Relaxed structures: Fm-3m NaCl(100) on P42/mnm SnO2(100)

5 cells of NaCl(100) on 5 of SnO2(100), with [001] along [01-1]; the film is strained by +3.5% and −4.5% in the plane and +0.6% along its normal. The learned potential PET-MAD placed the film on the substrate, for up to three pairs of terminations. DFT then relaxed up to 6 Å on each side of the interface, with the rest of the substrate held and the rest of the film rigid, and the same atoms of each slab alone.

The interface (35 Cl, 35 Na, 80 O and 40 Sn atoms), relaxed in r2SCAN+rVV10:
190
Lattice="3.2048 4.7519 0 -9.6145 9.5039 0 0 0 51.2" pbc="T T F"
O -0.001 1.725 6.564
O -6.41 6.477 6.564
O -3.206 6.477 6.564
O -0.001 6.477 6.564
O -6.41 11.229 6.564
Sn -1.603 2.321 7.598
Sn -4.808 7.073 7.598
Sn -1.604 7.073 7.598
Sn -8.013 11.825 7.598
Sn -4.808 11.825 7.598
O -3.205 3.425 8.457
O 0 3.425 8.457
O -6.41 8.177 8.457
O -3.205 8.177 8.457
O -6.41 12.929 8.457
O -4.809 5.725 9.115
O -1.604 5.725 9.115
O 1.601 5.725 9.115
O -8.013 10.477 9.115
O -4.809 10.477 9.115
Sn -0.001 0.005 10
Sn -3.206 4.757 10
Sn -0.001 4.757 10
Sn -6.411 9.509 10
Sn -3.206 9.509 10
O -1.604 3.822 10.908
O 1.601 3.822 10.908
O -8.013 8.574 10.908
O -4.809 8.574 10.908
O -1.604 8.574 10.908
O 0 1.451 11.459
O -3.205 6.203 11.459
O 0 6.203 11.459
O -6.41 10.955 11.459
O -3.205 10.955 11.459
Sn -1.602 2.376 12.372
Sn 1.602 2.376 12.372
Sn -4.807 7.128 12.372
Sn -1.602 7.128 12.372
Sn -4.807 11.88 12.372
O -3.205 3.3 13.295
O 0 3.3 13.295
O -6.41 8.052 13.295
O -3.205 8.052 13.295
O -6.41 12.803 13.295
O -4.807 5.676 13.824
O -1.602 5.676 13.824
O 1.602 5.676 13.824
O -8.012 10.427 13.824
O -4.807 10.427 13.824
Sn 0 0 14.748
Sn -3.205 4.752 14.748
Sn 0 4.752 14.748
Sn -6.41 9.504 14.748
Sn -3.205 9.504 14.748
O -1.602 3.828 15.671
O 1.602 3.828 15.671
O -8.012 8.58 15.671
O -4.807 8.58 15.671
O -1.602 8.58 15.671
O 0 1.452 16.2
O -3.205 6.204 16.2
O 0 6.204 16.2
O -6.41 10.956 16.2
O -3.205 10.956 16.2
Sn -1.602 2.376 17.124
Sn 1.602 2.376 17.124
Sn -4.807 7.128 17.124
Sn -1.602 7.128 17.124
Sn -4.807 11.88 17.124
O -3.205 3.3 18.047
O 0 3.3 18.047
O -6.41 8.052 18.047
O -3.205 8.052 18.047
O -6.41 12.803 18.047
O -4.807 5.676 18.576
O -1.602 5.676 18.576
O 1.602 5.676 18.576
O -8.012 10.427 18.576
O -4.807 10.427 18.576
Sn 0 0 19.5
Sn -3.205 4.752 19.5
Sn 0 4.752 19.5
Sn -6.41 9.504 19.5
Sn -3.205 9.504 19.5
O -1.604 3.823 20.389
O 1.595 3.812 20.397
O -8.013 8.552 20.401
O -4.804 8.577 20.423
O -1.598 8.581 20.404
O -0.007 1.424 20.971
O -3.207 6.21 20.974
O -0.014 6.205 20.963
O -6.416 10.915 20.973
O -3.184 10.93 20.984
Sn -1.616 2.399 21.837
Sn -4.792 7.148 21.917
Sn -1.615 7.184 21.884
Sn -4.802 11.834 21.871
Sn -8.017 11.865 21.854
O -0.004 3.36 22.704
O -6.437 8.094 22.736
O -6.414 12.854 22.671
O -3.184 3.376 22.759
O -3.198 8.147 22.805
O -1.597 5.797 23.353
O 1.61 5.857 23.402
O -8.013 10.555 23.437
O -4.8 5.811 23.47
O -4.843 10.541 23.479
Sn 0.013 4.731 24.176
Sn -6.43 14.182 24.164
Sn -3.174 4.734 24.273
Sn -6.441 9.381 24.284
Sn -3.203 9.489 24.409
O 1.593 3.996 25.141
O -4.859 8.614 25.207
O -8.106 8.688 25.204
O -1.526 4.235 25.344
O -1.516 8.718 25.265
Cl -3.322 10.805 26.666
Na -5.499 12.407 27.368
Na -4.945 8.258 27.477
Cl -2.916 6.557 27.562
Na -1.247 8.879 27.577
Na -0.711 5.01 27.736
Cl -6.976 9.964 27.724
Cl -2.266 2.644 27.866
Na 0.186 1.609 28.018
Cl 1.773 3.955 28.073
Na -2.813 6.663 30.447
Cl -4.987 8.18 30.418
Cl -1.264 9.08 30.442
Na -7.168 9.707 30.526
Cl -5.524 12.055 30.522
Na -2.212 2.84 30.577
Cl -0.618 5.227 30.605
Cl 0.148 1.535 30.689
Na 1.751 3.914 30.68
Na -3.402 10.57 30.669
Na 0.116 1.512 33.371
Cl -2.127 2.938 33.371
Cl 1.718 3.888 33.371
Na -4.371 4.363 33.371
Na -0.525 5.314 33.371
Cl -2.768 6.739 33.371
Na -5.012 8.165 33.371
Cl -7.255 9.591 33.371
Cl -3.409 10.541 33.371
Na -5.653 11.967 33.371
Cl 0.116 1.512 36.163
Na -2.127 2.938 36.163
Na 1.718 3.888 36.163
Cl -4.371 4.363 36.163
Cl -0.525 5.314 36.163
Na -2.768 6.739 36.163
Cl -5.012 8.165 36.163
Na -7.255 9.591 36.163
Na -3.409 10.541 36.163
Cl -5.653 11.967 36.163
Na 0.116 1.512 38.955
Cl -2.127 2.938 38.955
Cl 1.718 3.888 38.955
Na -4.371 4.363 38.955
Na -0.525 5.314 38.955
Cl -2.768 6.739 38.955
Na -5.012 8.165 38.955
Cl -7.255 9.591 38.955
Cl -3.409 10.541 38.955
Na -5.653 11.967 38.955
Cl 0.118 1.508 41.732
Cl -4.369 4.359 41.732
Cl -0.523 5.309 41.732
Cl -5.01 8.161 41.732
Cl -5.651 11.962 41.732
Na -2.117 2.945 41.764
Na 1.729 3.895 41.764
Na -2.757 6.746 41.764
Na -7.244 9.597 41.764
Na -3.398 10.548 41.764
Na 0.119 1.512 44.479
Na -4.367 4.363 44.479
Na -0.522 5.313 44.479
Na -5.008 8.164 44.479
Na -5.649 11.966 44.479
Cl -2.125 2.935 44.59
Cl 1.721 3.886 44.59
Cl -2.766 6.737 44.59
Cl -7.253 9.588 44.59
Cl -3.407 10.538 44.59

The strained slab of Fm-3m NaCl(100) alone (35 Cl and 35 Na atoms), relaxed in r2SCAN+rVV10:
70
Lattice="3.2048 4.7519 0 -9.6145 9.5039 0 0 0 30.24" pbc="T T F"
Cl -2.142 2.951 6.698
Cl 1.703 3.899 6.696
Cl -2.785 6.751 6.7
Cl -7.27 9.603 6.697
Cl -3.427 10.55 6.697
Na 0.101 1.526 6.809
Na -4.395 4.365 6.808
Na -0.537 5.33 6.811
Na -5.028 8.178 6.81
Na -5.669 11.978 6.813
Cl 0.102 1.519 9.548
Na -2.14 2.952 9.508
Na 1.705 3.895 9.507
Cl -4.385 4.373 9.549
Cl -0.539 5.323 9.548
Na -2.784 6.748 9.509
Cl -5.026 8.176 9.549
Na -7.27 9.599 9.508
Na -3.421 10.549 9.509
Cl -5.665 11.976 9.548
Na 0.102 1.524 12.326
Cl -2.142 2.95 12.326
Cl 1.704 3.9 12.326
Na -4.385 4.375 12.326
Na -0.539 5.326 12.326
Cl -2.783 6.751 12.326
Na -5.026 8.177 12.326
Cl -7.27 9.602 12.326
Cl -3.424 10.553 12.326
Na -5.667 11.978 12.326
Cl 0.102 1.524 15.118
Na -2.142 2.95 15.118
Na 1.704 3.9 15.118
Cl -4.385 4.375 15.118
Cl -0.539 5.326 15.118
Na -2.783 6.751 15.118
Cl -5.026 8.177 15.118
Na -7.27 9.602 15.118
Na -3.424 10.553 15.118
Cl -5.667 11.978 15.118
Na 0.102 1.524 17.909
Cl -2.142 2.95 17.909
Cl 1.704 3.9 17.909
Na -4.385 4.375 17.909
Na -0.539 5.326 17.909
Cl -2.783 6.751 17.909
Na -5.026 8.177 17.909
Cl -7.27 9.602 17.909
Cl -3.424 10.553 17.909
Na -5.667 11.978 17.909
Cl 0.103 1.52 20.686
Na -2.131 2.956 20.719
Na 1.715 3.907 20.719
Cl -4.383 4.371 20.686
Cl -0.538 5.321 20.686
Na -2.772 6.758 20.719
Cl -5.024 8.172 20.686
Na -7.259 9.609 20.719
Na -3.413 10.559 20.719
Cl -5.665 11.974 20.686
Na 0.105 1.523 23.434
Na -4.382 4.375 23.434
Na -0.536 5.325 23.434
Na -5.023 8.176 23.434
Na -5.664 11.978 23.434
Cl -2.139 2.947 23.544
Cl 1.706 3.897 23.544
Cl -2.78 6.749 23.544
Cl -7.267 9.6 23.544
Cl -3.421 10.55 23.544
